Relaxed surfaces of Cu2BeSnTe4 (I-42m)

Miller indices refer to the conventional cell with roughly a = 6.0 Å, c = 11.9 Å. A slab's termination, or an adsorbate's site, needn't be the most stable one. Unless it was free, the lattice is the bulk crystal's, which may come from another functional.

A (112) slab (3 Be, 6 Cu, 3 Sn and 12 Te atoms), relaxed in r2SCAN+rVV10 with the first 12 atoms held:
24
Lattice="7.3315 0 0 0 8.423 0 0 0 22.1649" pbc="T T F"
Te 5.069 0 5.947
Te 1.185 2.29 5.881
Te 1.185 6.133 5.881
Te 4.76 4.211 6.207
Sn 2.445 0 6.864
Cu 6.119 2.157 6.858
Be 2.408 4.211 6.875
Cu 6.119 6.266 6.858
Te 2.622 4.211 9.337
Te 6.04 1.895 9.421
Te 6.04 6.528 9.421
Te 2.38 0 9.683
Be 7.331 0 10.301
Cu 3.67 2.105 10.34
Cu 3.67 6.317 10.34
Sn 0.024 4.211 10.382
Te 0.036 0 12.744
Te 3.688 2.185 12.929
Te 3.688 6.238 12.929
Cu 1.225 2.122 13.193
Be 4.842 4.211 13.207
Cu 1.225 6.301 13.193
Te 7.22 4.211 13.302
Sn 5 0 14.364

A (112) slab with H added as an adsorbate (3 Be, 6 Cu, 1 H, 3 Sn and 12 Te atoms), relaxed in r2SCAN+rVV10 with the first 12 atoms held:
25
Lattice="7.3315 0 0 0 8.423 0 0 0 22.1649" pbc="T T F"
Sn 4.973 0 5.297
Te 7.206 4.211 6.416
Cu 1.215 2.125 6.478
Be 4.831 4.211 6.477
Cu 1.215 6.298 6.478
Te 3.675 2.185 6.746
Te 3.675 6.238 6.746
Te 0.023 0 6.901
Be 0 0 9.337
Cu 3.666 2.106 9.337
Sn 0 4.211 9.337
Cu 3.666 6.317 9.337
Te 2.362 0 9.992
Te 6.042 1.908 10.277
Te 2.616 4.211 10.297
Te 6.042 6.515 10.277
Sn 2.467 0 12.815
Cu 6.173 2.083 12.84
Be 2.353 4.211 12.762
Cu 6.173 6.34 12.84
Te 4.799 4.211 13.378
Te 5.061 0 13.792
Te 1.211 2.291 13.812
Te 1.211 6.132 13.812
H 4.625 4.211 15.036

A (112) slab with H added as an adsorbate (3 Be, 6 Cu, 1 H, 3 Sn and 12 Te atoms), relaxed in r2SCAN+rVV10 with the first 12 atoms held:
25
Lattice="7.3315 0 0 0 8.423 0 0 0 22.1649" pbc="T T F"
Sn 4.973 0 5.297
Te 7.206 4.211 6.416
Cu 1.215 2.125 6.478
Be 4.831 4.211 6.477
Cu 1.215 6.298 6.478
Te 3.675 2.185 6.746
Te 3.675 6.238 6.746
Te 0.023 0 6.901
Be 0 0 9.337
Cu 3.666 2.106 9.337
Sn 0 4.211 9.337
Cu 3.666 6.317 9.337
Te 2.356 0.004 9.998
Te 6.04 1.887 10.228
Te 2.615 4.22 10.332
Te 6.034 6.511 10.288
H 5.173 3.338 12.314
Sn 2.404 0.048 12.825
Cu 6.181 2.05 12.778
Be 2.332 4.293 12.803
Cu 6.061 6.376 12.857
Te 4.675 4.345 13.653
Te 4.99 0.05 13.813
Te 1.158 2.347 13.819
Te 1.124 6.19 13.808

A (112) slab (3 Be, 6 Cu, 3 Sn and 12 Te atoms), relaxed in HSE06+D4 with the first 12 atoms held:
24
Lattice="7.3315 0 0 0 8.423 0 0 0 22.1649" pbc="T T F"
Sn 4.973 0 5.297
Te 7.206 4.211 6.416
Cu 1.215 2.125 6.478
Be 4.831 4.211 6.477
Cu 1.215 6.298 6.478
Te 3.675 2.185 6.746
Te 3.675 6.238 6.746
Te 0.023 0 6.901
Be 0 0 9.337
Cu 3.666 2.106 9.337
Sn 0 4.211 9.337
Cu 3.666 6.317 9.337
Te 2.329 0 9.956
Te 6.049 1.907 10.221
Te 6.049 6.515 10.221
Te 2.601 4.211 10.292
Sn 2.446 0 12.731
Be 2.422 4.211 12.715
Cu 6.181 2.165 12.771
Cu 6.181 6.258 12.771
Te 4.772 4.211 13.32
Te 5.069 0 13.601
Te 1.254 2.294 13.741
Te 1.254 6.129 13.741

A (112) slab with H added as an adsorbate (3 Be, 6 Cu, 1 H, 3 Sn and 12 Te atoms), relaxed in HSE06+D4 with the first 12 atoms held:
25
Lattice="7.3315 0 0 0 8.423 0 0 0 22.1649" pbc="T T F"
Sn 4.973 0 5.297
Te 7.206 4.211 6.416
Cu 1.215 2.125 6.478
Be 4.831 4.211 6.477
Cu 1.215 6.298 6.478
Te 3.675 2.185 6.746
Te 3.675 6.238 6.746
Te 0.023 0 6.901
Be 0 0 9.337
Cu 3.666 2.106 9.337
Sn 0 4.211 9.337
Cu 3.666 6.317 9.337
Te 2.34 0 9.977
Te 6.064 1.915 10.233
Te 6.064 6.508 10.233
Te 2.586 4.211 10.287
Be 2.329 4.211 12.716
Sn 2.442 0 12.759
Cu 6.158 2.093 12.797
Cu 6.158 6.33 12.797
Te 4.75 4.211 13.334
Te 5.009 0 13.748
Te 1.215 2.288 13.76
Te 1.215 6.135 13.76
H 4.58 4.211 14.985
